Relaxed structures: amorphous Nb32Al7Te61 oxide

A learned potential made each cell by melting and quenching, and DFT then relaxed it at 0 K.

A cell of the glass, with its volume free (Al2Nb10O66Te19), relaxed in r2SCAN+rVV10:
97
Lattice="11.3428 0 0 0 11.3428 0 0 0 11.3428" pbc="T T T"
O 7.373 8.392 0.205
Te 10.944 10.146 0.161
Nb 6.01 9.643 0.322
O 4.699 11.317 0.49
O 9.086 6.199 0.743
Al 2.648 2.605 0.771
Al 8.96 8.063 0.855
O 1.373 3.877 1.069
O 6.103 5.152 1.052
O 4.25 7.483 1.317
O 8.603 1.409 1.445
Te 4.026 5.632 1.414
O 2.565 10.214 1.427
O 9.528 9.708 1.525
O 4.236 2.602 1.675
Nb 2.317 8.397 1.828
O 0.507 8.473 2.116
O 2.175 6.278 2.23
O 5.896 9.453 2.335
O 1.772 1.887 2.476
Te 0.47 3.421 2.644
Te 9.03 5.758 2.609
O 11.106 11.247 2.553
O 10.854 5.359 2.709
O 8.942 7.692 2.711
O 6.48 1.107 2.934
Te 4.595 1.338 2.975
O 4.25 5.466 3.347
Te 8.329 1.359 3.538
Nb 10.337 9.329 3.471
Te 1.281 0.18 3.615
O 8.453 3.175 3.647
O 2.942 8.558 3.649
O 1.75 4.101 3.942
Te 6.406 9.045 4.108
Te 2.55 5.871 4.177
O 4.654 2.656 4.333
O 8.997 10.089 4.329
O 5.74 7.367 4.53
O 10.664 7.655 4.595
O 0.438 10.036 4.601
O 0.485 1.536 4.726
O 4.922 10.056 4.862
O 9.112 5.522 5.454
Te 3.176 9.414 5.461
O 7.682 1.12 5.586
O 3.686 4.99 5.667
Nb 3.761 3.043 6.016
O 3.52 7.686 6.053
O 3.705 0.997 6.182
Te 8.091 4.118 6.182
O 6.47 5.18 6.275
Te 10.48 6.995 6.33
Nb 5.192 6.566 6.466
O 8.826 7.993 6.521
O 10.245 0.316 6.602
Nb 0.442 1.859 6.67
O 1.949 3.006 6.71
O 10.251 3.036 6.673
O 0.25 8.605 6.954
O 1.288 0.139 7.078
Nb 8.427 0.298 7.089
O 6.321 7.764 7.271
O 7.161 10.138 7.272
O 4.87 3.078 7.394
O 3.923 9.899 7.407
Te 4.692 0.258 7.633
Nb 11.333 10.242 7.753
O 8.494 4.35 8.045
O 4.234 6.207 8.019
Te 7.952 8.589 8.128
O 9.403 10.025 8.188
O 8.363 1.465 8.503
O 11.309 1.88 8.61
O 9.874 6.975 8.665
Nb 9.981 3.202 8.787
O 1.271 6.879 8.858
O 3.745 0.766 9.166
Te 3.708 4.434 9.229
O 11.124 4.645 9.182
Te 2.91 7.717 9.537
O 0.574 10.061 9.465
O 5.589 4.652 9.558
Te 11.082 6.444 9.97
O 3.335 6.031 10.364
O 4.893 8.997 10.403
O 9.309 2.864 10.494
O 9.811 0.067 10.677
O 3.461 3.45 10.77
Te 6.944 4.431 10.869
O 10.19 8.463 10.881
Te 3.106 11.015 10.861
O 7.1 11.053 10.871
Nb 8.263 1.217 11.039
O 6.729 2.576 11.059
O 2.01 8.105 11.15
O 2.1 1.156 11.289

A cell of the glass, with its volume free (Al2Nb10O66Te19), relaxed in r2SCAN+rVV10:
97
Lattice="11.2543 0 0 0 11.2543 0 0 0 11.2543" pbc="T T T"
O 10.563 2.293 0.159
O 6.067 4.628 0.215
O 4.813 2.488 0.278
Te 3.344 7.645 0.266
O 5.108 8.837 0.531
O 7.531 10.181 0.554
O 9.158 8.348 0.725
Te 11.045 0.357 0.892
O 2.208 9.088 0.851
O 7.581 2.121 1.022
O 1.894 2.558 1.084
Nb 3.519 1.237 1.214
O 3.753 4.829 1.339
Nb 8.918 6.687 1.31
O 10.694 5.901 1.433
Nb 6.069 9.947 1.58
O 5.156 0.309 1.651
O 6.84 6.773 1.831
O 8.145 4.565 2.014
O 0.039 9.907 2.025
Te 6.284 4.979 2.074
O 9.648 0.661 2.197
O 2.32 0.148 2.338
Te 8.875 2.596 2.315
O 1.761 6.261 2.62
Te 1.843 9.608 2.679
Te 2.635 4.533 2.847
O 4.071 9.446 2.956
O 3.77 2.392 3.093
Te 11.09 6.091 3.337
O 9.225 6.832 3.281
O 6.562 9.493 3.509
O 7.765 2.42 3.834
O 0.234 7.85 3.968
Te 9.58 9.978 3.99
O 3.952 5.118 4.085
O 5.468 0.866 4.63
Te 4.967 9.512 4.592
O 8.38 0.021 4.671
O 4.936 7.643 4.761
O 11.111 10.725 4.787
Te 3.966 1.997 4.931
O 2.709 0.577 5.123
O 1.653 3.716 5.187
O 2.195 6.564 5.496
Nb 7.307 1.311 5.56
O 9.21 8.92 5.552
Te 7.797 7.539 5.7
O 1.969 9.305 5.75
Nb 4.215 6.155 5.831
Te 0.88 7.794 5.998
O 6.216 5.871 6.083
O 6.333 2.865 6.222
Nb 1.194 11.201 6.312
O 10.786 4.96 6.425
O 0.379 1.624 6.524
O 8.754 1.681 6.789
Nb 1.018 3.549 6.819
O 6.789 8.684 6.849
O 6.576 0.096 6.886
O 4.344 4.547 6.903
O 8.975 6.863 6.984
O 8.192 4.243 7.232
Nb 6.184 4.339 7.437
O 3.82 7.085 7.411
O 2.579 2.638 7.496
O 11.238 10.136 7.52
O 2.284 0.035 7.871
Te 9.616 5.231 7.893
O 1.66 5.051 8.085
O 1.27 7.83 8.156
O 10.541 3.265 8.309
Te 6.6 10.056 8.322
Te 9.629 1.55 8.459
O 6.738 5.926 8.586
Nb 2.71 6.383 8.9
O 8.301 10.559 8.904
Te 3.047 1.537 8.998
O 5.797 3.381 9.127
Te 0.501 9.29 9.165
O 8.289 2.352 9.508
O 10.123 8.518 9.496
O 1.159 1.663 9.636
O 7.428 8.41 9.692
O 3.589 8.223 9.766
O 4.117 5.554 9.852
O 6.139 0.63 9.97
O 2.908 3.317 10.081
Te 6.573 6.776 10.209
Nb 6.609 2.218 10.521
Al 8.796 9.474 10.496
O 1.796 6.712 10.587
Te 0.946 3.215 10.809
O 8.247 6.068 10.834
O 10.043 10.808 10.805
O 3.072 0.426 10.927
Al 4.298 4.145 10.945

A cell of the glass, with its volume free (Al2Nb10O66Te19), relaxed in r2SCAN+rVV10:
97
Lattice="11.1697 0 0 0 11.1697 0 0 0 11.1697" pbc="T T T"
O 2.884 10.22 0.201
O 3.279 5.315 0.291
O 6.609 2.88 0.421
O 6.576 8.372 0.52
O 10.083 6.755 0.58
O 5.817 0.25 1.105
O 10.877 1.613 1.071
O 8.674 10.723 1.24
O 0.75 4.247 1.46
Te 5.568 7.22 1.59
O 9.116 3.722 1.678
O 6.708 5.536 1.678
Te 2.596 4.116 1.787
Te 9.347 8.074 1.818
Te 2.401 9.324 1.904
Nb 7.256 3.772 2.24
Nb 10.702 2.831 2.27
O 4.126 8.83 2.317
Te 7.185 11.131 2.335
O 2.268 0.084 2.428
O 11.045 8.524 2.579
O 7.654 1.733 2.697
O 2.592 5.449 3.078
O 8.894 6.734 3.137
O 6.444 8.024 3.113
O 1.529 2.646 3.197
O 5.518 3.407 3.244
O 10.475 1.585 3.831
O 8.955 9.132 3.793
O 7.859 4.229 3.927
O 3.794 1.593 4.007
Te 2.022 1.036 4.074
O 1.857 9.231 4.182
Te 4.341 5.984 4.435
O 0.418 6.787 4.498
Te 7.806 7.755 4.513
Nb 11.104 8.706 4.532
O 10.528 4.302 4.554
Nb 5.127 2.721 4.942
Te 9.264 0.68 5.053
O 6.229 1.015 5.114
O 4.358 10.049 5.109
O 10.823 10.515 5.116
O 3.92 4.307 5.194
Al 8.91 4.047 5.284
Te 0.808 5.189 5.377
O 3.167 7.059 5.472
O 7.042 9.545 5.526
O 5.756 6.26 5.669
O 8.982 2.402 5.901
O 9.733 7.942 5.858
Nb 2.953 9.003 5.956
O 6.384 3.606 6.196
Te 5.788 10.707 6.209
O 1.01 8.445 6.438
O 4.076 2.003 6.55
O 8.487 5.339 6.452
O 2.15 10.578 6.719
O 9.299 0.164 6.992
O 11.039 5.494 7.02
Te 6.377 5.113 7.371
Nb 9.418 6.847 7.378
O 2.009 3.852 7.574
O 3.952 8.923 7.617
O 11.014 2.252 7.807
O 7.76 7.571 7.791
Te 0.578 9.842 7.755
O 4.637 4.482 8.112
Te 9.317 1.582 8.346
Te 3.854 2.734 8.265
O 10.55 8.182 8.393
O 7.592 4.08 8.702
Nb 0.64 3.808 8.812
O 5.591 2.044 8.855
O 1.628 8.926 9.052
O 2.488 0.261 9.206
O 9.548 6.217 9.303
Nb 3.622 9.661 9.469
O 10.103 0.329 9.551
O 0.9 5.632 9.612
Te 6.816 8.174 9.578
O 9.957 3.653 9.701
O 5.093 10.646 9.698
Te 2.737 6.388 9.997
O 6.921 6.362 10.032
O 8.432 8.992 10.001
O 1.616 2.86 10.054
O 7.6 0.537 10.193
Te 8.494 4.825 10.192
Nb 10.994 7.655 10.287
O 4.019 8.002 10.351
Nb 6.004 1.384 10.63
Al 9.013 10.582 10.649
Te 2.216 1.046 10.918
O 10.626 9.285 11.003
O 3.941 1.744 11.058
O 1.591 7.434 11.132

A cell of the glass, with its volume free (Al2Nb10O66Te19), relaxed in r2SCAN+rVV10:
97
Lattice="11.4443 0 0 0 11.4443 0 0 0 11.4443" pbc="T T T"
O 7.933 5.016 0.002
O 5.573 6.672 0.548
O 8.408 8.089 0.499
Te 10.689 6.352 0.566
O 4.313 10.403 0.566
O 1.05 1 0.748
O 1.551 9.982 0.83
Nb 2.106 5.444 0.944
O 6.325 1.153 1.078
O 3.157 7.05 1.279
O 8.83 2.762 1.428
O 1.616 3.473 1.393
O 7.316 10.374 1.369
Te 5.983 3.326 1.674
Nb 9.366 9.265 1.67
O 10.791 8.131 1.803
O 0.392 5.662 1.948
O 10.226 10.995 1.925
Te 2.625 11.041 1.967
O 4.305 2.7 2.187
Nb 4.725 6.545 2.354
O 3.346 5.026 2.513
Te 7.35 0.531 2.567
O 5.931 5.066 2.613
O 3.313 9.511 2.934
O 6.126 7.759 3.059
O 6.876 2.579 3.211
O 8.507 9.005 3.392
O 1.214 10.919 3.364
Te 11.082 0.662 3.451
O 5.788 0.045 3.561
Nb 3.278 3.492 3.814
Te 2.169 8.217 3.766
O 2.624 1.723 3.866
O 3.727 7.189 3.947
Te 7.665 7.368 4.05
Te 8.756 3.473 4.284
O 9.228 1.694 4.439
O 4.842 3.793 4.65
O 1.968 4.763 4.742
O 10.473 10.74 4.652
O 0.393 1.541 5.213
O 6.509 6.095 5.312
O 2.241 8.84 5.502
O 7.307 8.459 5.637
Te 6.121 11.178 5.581
O 7.576 3.394 5.727
O 10.018 4.207 5.681
Te 2.095 1.067 5.817
O 4.419 10.502 5.806
Al 5.853 3.188 5.928
O 2.946 2.843 5.989
O 5.594 1.454 6.133
Te 9.72 10.401 6.435
O 10.715 8.819 6.487
Te 1.656 4.261 6.565
Al 3.605 9.126 6.574
O 4.773 7.855 6.658
Te 6.461 7.14 6.88
O 8.982 6.55 6.973
O 5.635 4.053 7.419
Te 9.356 4.51 7.457
O 2.993 5.161 7.469
O 10.771 0.004 7.573
O 1.51 1.737 7.561
O 6.491 10.784 7.651
O 10.894 5.443 8.012
Nb 10.381 7.472 7.985
O 10.268 2.824 8.118
O 0.92 7.423 8.071
O 2.872 9.404 8.139
O 8.98 9.069 8.283
Te 6.996 0.724 8.794
Nb 11.44 1.501 8.804
Te 4.449 4.226 8.873
O 4.913 6.046 9.18
Te 2.046 8.218 9.351
O 7.464 7.108 9.574
O 1.305 0.178 9.698
O 9.956 7.443 9.8
O 5.501 0.627 9.945
O 0.598 9.244 9.933
O 0.951 2.843 9.978
O 7.987 11.117 9.972
O 5.999 4.028 10.093
Nb 8.434 8.929 10.119
O 10.471 0.895 10.335
Nb 6.443 5.95 10.548
O 6.465 9.23 10.476
O 2.959 4.576 10.981
Nb 0.245 10.895 11.024
O 0.905 6.518 11.088
O 9.881 9.863 11.106
Te 8.993 3.41 11.172
O 10.573 4.405 11.288
Te 2.15 2.421 11.366
Nb 5.944 10.75 11.404

A cell of the glass, with its volume free (Al2Nb10O66Te19), relaxed in r2SCAN+rVV10:
97
Lattice="11.2387 0 0 0 11.2387 0 0 0 11.2387" pbc="T T T"
O 11.224 0.986 0.139
O 2.504 0.717 0.17
Te 1.118 2.488 0.151
O 6.487 4.242 0.236
O 6.6 6.923 0.232
Te 3.873 8.077 0.196
O 7.748 9.408 0.464
O 10.752 3.632 0.6
Te 8.18 0.102 0.919
O 6.265 0.509 0.974
O 8.372 2.231 1.06
O 2.8 6.821 1.06
O 0.809 9.941 1.492
O 2.903 4.245 1.592
Nb 6.888 5.626 1.615
O 8.733 4.913 1.698
Te 1.495 5.78 1.923
O 5.014 5.801 2.036
Te 9.581 3.272 2.062
O 1.001 2.036 2.43
O 3.183 8.993 2.405
Te 5.181 0.579 2.608
O 4.706 2.428 2.568
O 0.659 7.465 2.703
O 5.739 9.276 2.738
Nb 4.214 4.289 2.939
O 7.463 7.022 2.859
O 6.5 4.255 3.143
Te 1.33 9.208 3.108
O 2.66 5.759 3.527
O 6.737 0.641 3.637
Te 7.678 8.774 3.63
Te 4.508 8.097 3.664
O 2.509 0.225 4.112
Te 1.368 1.742 4.205
O 10.641 10.368 4.257
O 2.696 3.278 4.386
O 8.542 3.871 4.604
O 9.873 1.627 4.701
O 0.216 4.637 4.73
O 4.749 4.812 4.832
O 6.262 8.357 4.894
O 3.512 8.954 4.979
Nb 6.566 4.218 5.087
Te 9.968 6.359 5.1
O 8.789 7.973 5.09
O 6.104 2.433 5.302
O 8.011 10.494 5.277
O 4.935 11.101 5.382
Te 1.909 4.74 5.541
O 0.153 7.374 5.721
Nb 9.849 11.071 5.668
Nb 6.556 0.573 5.82
Te 9.344 2.905 6.098
Nb 3.072 10.59 6.103
O 6.962 6.008 6.188
O 1.505 9.751 6.455
O 2.675 1.119 6.61
O 8.367 1.312 6.649
O 1.394 3.435 6.833
O 11.087 1.07 6.922
O 7.557 3.765 6.879
O 9.51 5.789 6.866
Te 6.901 7.848 6.863
O 5.033 7.623 7.066
O 10.309 9.768 7.148
Al 0.488 8.41 7.152
O 6.618 10.459 7.424
O 5.585 1.378 7.64
Te 4.41 2.961 7.649
O 2.09 7.513 7.555
O 3.563 5.086 7.743
Al 7.954 5.305 7.707
O 3.93 10.127 7.822
Nb 1.277 1.724 7.988
Nb 3.65 6.835 8.107
O 7.308 6.796 8.551
O 11.046 7.776 8.675
Te 5.406 10.737 8.849
O 3.19 2.305 8.867
O 1.334 0.117 9.039
O 5.533 3.848 8.98
O 8.466 9.248 8.993
Te 9.667 10.675 8.968
O 8.265 4.438 9.295
O 0.573 2.702 9.459
O 5.84 8.962 9.575
Te 10.673 6.28 9.714
Te 7.042 3.231 10.02
O 3.931 6.885 9.97
O 8.258 0.411 10.33
Nb 7.583 8.117 10.332
O 10.702 9.935 10.326
O 9.197 7.123 10.62
O 2.59 9.182 10.635
Nb 1.294 10.68 10.912
O 0.674 6.435 11.05

A cell of the glass, with its volume free (Al2Nb10O66Te19), relaxed in r2SCAN+rVV10:
97
Lattice="11.3818 0 0 0 11.3818 0 0 0 11.3818" pbc="T T T"
Al 3.999 1.605 0.062
O 9.314 1.658 0.252
Te 0.559 2.241 0.367
O 4.637 3.183 0.43
O 1.192 9.605 0.37
O 5.967 7.887 0.673
O 2.505 7.005 0.915
Nb 0.731 7.845 0.888
Te 9.854 10.432 1.122
O 1.538 3.814 1.151
O 4.385 0.461 1.34
O 7.429 3.792 1.271
O 3.819 9.299 1.278
O 6.776 1.294 1.486
O 10.287 8.611 1.456
O 4.97 5.496 1.597
Nb 4.324 7.387 1.59
Te 6.137 10.924 1.707
Te 8.531 2.344 1.823
O 8.106 10.151 1.788
O 0.421 1.254 1.926
Te 5.432 3.721 2.029
O 10.005 3.886 1.995
O 11.347 6.257 1.976
Te 2.678 10.474 2.224
Te 9.683 5.634 2.638
Te 2.151 4.7 2.696
O 1.591 8.938 2.871
O 3.562 3.509 3.097
O 4.4 7.547 3.331
O 4 10.35 3.66
O 11.002 10.61 3.652
O 0.978 4.089 4.02
Te 11.351 1.048 4.077
O 1.822 0.774 4.221
O 7.346 2.983 4.226
O 10.073 5.397 4.444
O 0.898 6.996 4.423
Nb 0.366 8.894 4.502
O 7.1 7.048 4.914
Te 4.694 0.208 4.982
O 6.462 11.104 4.959
O 9.929 8.538 5.105
O 8.854 0.734 5.269
Te 5.427 6.488 5.402
Nb 0.53 5.482 5.518
Te 8.391 2.529 5.666
O 1.252 9.588 5.832
O 0.001 0.735 6.066
O 2.24 5.094 6.181
O 4.192 10.353 6.271
Te 8.746 7.837 6.435
Te 3.495 3.51 6.53
O 7.669 9.337 6.497
Al 7.687 11.186 6.483
Te 1.804 0.513 6.578
O 1.897 2.505 6.573
O 4.965 7.788 6.691
O 7.158 1.679 6.84
O 10.908 4.302 6.768
O 0.208 6.943 6.821
O 5.885 5.326 6.886
O 4.439 1.835 7.213
Nb 5.097 9.397 7.773
O 6.199 11.051 7.821
O 8.941 11.207 7.933
O 9.764 8.352 8.105
O 1.305 0.603 8.405
O 3.544 4.099 8.355
O 7.848 6.065 8.438
Nb 5.851 1.498 8.57
Nb 10.78 3.89 8.593
Nb 0.077 7.605 8.565
O 10.242 2.102 8.689
O 6.129 3.403 8.838
O 1.89 6.59 8.769
O 3.713 9.559 8.795
Nb 6.019 5.24 8.853
O 10.443 5.875 8.913
O 0.76 9.378 8.934
O 6.329 8.579 9.182
O 1.051 3.934 9.366
Nb 9.251 0.619 9.507
O 4.489 6.155 9.503
O 7.525 1.258 9.619
Te 2.719 5.253 9.715
O 4.668 1.125 9.911
O 9.203 4.019 9.903
Te 1.564 10.774 9.94
Te 8.754 5.824 10.125
O 11.346 0.309 10.54
O 6.875 5.44 10.571
O 0.134 7.369 10.633
O 9.151 10.313 10.685
Te 7.133 8.767 10.848
O 6.251 10.438 11.202
O 2.259 1.527 11.279
